Relaxed surfaces of In2Se3 (Cmc21)

Miller indices refer to the conventional cell with roughly a = 4.0 Å, b = 20.3 Å, c = 6.6 Å. A slab's termination, or an adsorbate's site, needn't be the most stable one. Unless it was free, the lattice is the bulk crystal's, which may come from another functional.

A (021) slab (24 In and 36 Se atoms), relaxed in r2SCAN+rVV10 with the first 28 atoms held:
60
Lattice="8.1984 0 0 -2.0496 11.9912 0 0 0 30.9528" pbc="T T F"
In 2.05 3.603 11.803
In 6.149 3.603 11.803
Se 0 5.502 12.403
Se 4.099 5.502 12.403
In 0 8.244 12.708
In 4.099 8.244 12.708
Se 0 10.996 13.063
Se 4.099 10.996 13.063
Se 2.05 2.876 14.481
Se 6.149 2.876 14.481
In 2.05 10.709 14.639
In 6.149 10.709 14.639
Se 2.05 8.07 14.691
Se 6.149 8.07 14.691
In 0 4.443 14.82
In 4.099 4.443 14.82
Se 0 0.407 16.539
Se 4.099 0.407 16.539
Se 0 5.549 17.109
Se 4.099 5.549 17.109
In 2.05 7.301 17.341
In 6.149 7.301 17.341
Se 0 9.2 17.94
Se 4.099 9.2 17.94
In 0 11.942 18.245
In 4.099 11.942 18.245
Se 2.05 2.702 18.6
Se 6.149 2.702 18.6
Se 4.098 7.643 7.218
Se 0.002 7.111 7.471
Se 0.019 11.383 8.432
Se 4.083 11.507 8.375
In -0.001 4.764 8.58
In 2.269 7.213 8.9
In 5.933 7.219 8.894
Se 2.378 4.446 9.204
Se 5.817 4.457 9.209
In -0.003 0.056 9.709
In 4.101 0.199 9.696
Se 2.055 8.736 10.946
Se 6.144 8.756 10.935
Se 0.003 1.851 11.526
Se 4.097 1.796 11.663
Se 2.077 6.528 19.98
Se 6.121 6.524 19.974
In 0.026 2.48 20.201
In 4.073 2.483 20.201
Se 2.061 11.782 20.156
Se 6.138 11.78 20.156
In -0.004 8.046 20.386
In 4.103 8.126 20.413
Se 0.141 3.833 22.323
Se 3.953 3.822 22.332
Se 0.001 9.065 22.678
Se 4.1 9.28 22.674
In 1.934 11.071 22.775
In 6.266 11.07 22.776
In 6.15 2.786 22.988
Se 2.05 0.561 23.666
Se 6.15 0.449 23.936

A (112) slab (40 In and 60 Se atoms), relaxed in r2SCAN+rVV10 with the first 40 atoms held:
100
Lattice="10.1811 0 0 -3.3009 20.8638 0 0 0 27.1543" pbc="T T F"
Se 6.591 9.889 11.178
Se 4.941 20.321 11.178
Se 4.461 0.859 11.548
In 2.827 3.203 11.473
Se 2.81 11.291 11.548
In 1.177 13.635 11.473
Se 1.114 5.287 11.687
Se -0.536 15.719 11.687
In 7.073 4.101 11.758
In 5.423 14.533 11.758
Se 7.752 6.554 12.296
Se 6.101 16.986 12.296
In 0.632 10.039 12.357
In -1.018 20.471 12.357
Se 0.779 1.715 12.608
Se -0.872 12.147 12.608
Se 4.07 7.755 12.94
Se 2.42 18.187 12.94
In 6.529 0.053 13.186
In 4.878 10.485 13.186
Se 7.416 2.548 13.741
Se 5.766 12.98 13.741
In 2.002 6.294 14.036
In 0.351 16.726 14.036
Se 3.635 3.95 14.111
Se 1.985 14.382 14.111
In 6.248 7.192 14.321
Se 0.289 8.378 14.25
In 4.598 17.624 14.321
Se -1.362 18.81 14.25
In 1.457 2.698 14.92
Se 6.927 9.645 14.859
In -0.193 13.13 14.92
Se 5.276 20.077 14.859
Se -0.047 4.806 15.171
Se -1.697 15.238 15.171
Se 4.895 0.414 15.503
Se 3.245 10.846 15.503
In 5.703 3.144 15.749
In 4.053 13.576 15.749
Se 9.654 0.838 6.92
Se 4.079 11.245 7.447
Se 0.11 5.459 7.514
Se 7.942 5.833 7.469
Se -0.465 15.944 7.49
Se 5.844 1.314 7.603
In 1.723 14.652 7.791
In 0.336 2.859 8.172
In 4.456 15.204 8.19
In 6.771 3.661 8.377
Se 5.58 17.476 8.451
In 7.994 0.377 8.812
Se 2.748 2.588 8.859
Se 3.615 7.863 8.87
Se 2.023 18.625 8.893
Se 0.577 12.598 8.976
In 3.929 0.005 9.138
In 2.201 10.449 9.055
In 5.583 11.461 9.429
Se 6.54 13.839 9.449
In -0.153 17.311 9.64
In 1.387 6.802 9.677
Se 0.049 9.038 9.889
Se -1.6 19.544 9.901
Se 8.654 2.854 10.055
Se 5.091 4.694 10.21
In 4.103 17.902 10.601
Se 3.134 15.234 10.664
In 5.497 7.408 10.756
Se 6.878 5.635 16.216
Se 5.228 16.017 16.221
Se 2.891 7.106 16.491
Se 1.116 17.488 16.528
In 1.188 9.205 16.618
In -0.541 19.871 16.571
Se 1.034 1.053 16.806
Se -0.478 11.444 16.797
In 5.391 9.972 16.907
In 3.754 20.631 16.982
Se 3.903 4.005 17.512
Se 7.547 2.227 17.619
In 0.694 5.816 17.571
In -1.113 16.266 17.573
Se 5.932 12.474 17.724
In 3.344 16.962 17.732
Se 2.54 14.353 18.003
Se -0.52 8.014 18.109
Se -2.123 18.533 18.112
In 5.434 6.208 18.372
In 2.157 2.416 18.798
In 0.367 12.889 18.806
Se 5.192 8.683 19.043
In 3.798 12.273 19.037
Se 3.824 19.067 19.01
In 5.559 2.756 19.321
Se 0.624 4.254 19.588
Se -1.156 14.714 19.603
Se 3.921 0.831 19.775
Se 1.864 11.106 20.022
Se 6.25 4.932 20.434

A (041) slab (12 In and 18 Se atoms), relaxed in r2SCAN+rVV10 with the first 10 atoms held:
30
Lattice="4.0992 0 0 -2.0496 16.6371 0 0 0 26.0123" pbc="T T F"
Se 0 13.73 11.161
In 2.05 5.656 12.189
Se 2.05 16.58 12.341
Se 0 4.066 12.39
In 2.05 13.867 12.922
Se 2.05 11.18 13.548
In 0 9.189 13.614
In 2.05 0.197 13.924
Se 2.05 7.461 13.978
Se 0 14.363 14.851
Se 0 7.998 7.178
Se 2.05 15.248 8.23
Se 2.05 11.477 8.375
In 2.05 8.778 8.479
In 2.05 0 8.653
Se 2.05 2.531 8.799
Se 2.05 5.899 9.584
In 0 4.084 9.712
In 0 11.423 9.991
Se 0 9.022 10.898
Se 2.05 1.935 15.789
Se 0 5.741 16.201
In 2.05 10.939 16.152
Se 0 9.371 16.392
In 2.05 4.613 17.089
In 0 14.356 17.531
In 0 1.693 17.706
Se 2.05 12.604 18.078
Se 2.05 15.907 18.499
Se 2.05 2.949 19.07

A (041) slab (20 In and 30 Se atoms), relaxed in r2SCAN+rVV10 with the first 10 atoms held:
50
Lattice="4.0992 0 0 -2.0496 16.6371 0 0 0 33.9947" pbc="T T F"
Se 2.05 2.422 15.152
In 2.05 10.985 16.18
Se 0 5.272 16.333
Se 0 9.395 16.381
In 0 2.559 16.914
Se 2.05 16.509 17.539
In 0 14.519 17.606
In 2.05 5.527 17.915
Se 2.05 12.79 17.97
Se 2.05 3.056 18.842
Se 0 7.894 7.207
Se 2.05 15.214 8.199
Se 2.05 11.432 8.324
In 2.05 8.729 8.47
In 0 16.548 8.779
Se 2.05 2.444 8.974
Se 2.05 5.831 9.706
In 0 3.994 9.874
In 0 11.455 9.94
Se 0 9.029 10.833
Se 0 13.729 11.173
In 2.05 5.608 12.307
Se 2.05 16.621 12.301
Se 0 3.95 12.548
In 2.05 13.847 12.899
In 0 9.189 13.485
Se 2.05 11.212 13.584
In 2.05 0.212 13.889
Se 2.05 7.467 14.041
Se 0 14.414 14.853
Se 2.05 7.773 19.157
In 2.05 16.298 20.156
Se 0 10.63 20.344
Se 0 14.712 20.408
In 0 7.857 20.891
Se 0 5.208 21.548
In 2.05 3.202 21.566
Se 0 1.499 21.918
In 2.05 10.884 21.895
Se 2.05 8.391 22.863
Se 2.05 12.554 23.829
In 0 4.941 24.168
Se 0 16.395 24.187
Se 2.05 3.371 24.351
In 2.05 15.211 25.006
In 2.05 8.375 25.526
In 0 12.337 25.757
Se 0 6.611 26.078
Se 0 9.905 26.529
Se 2.05 13.63 27.071
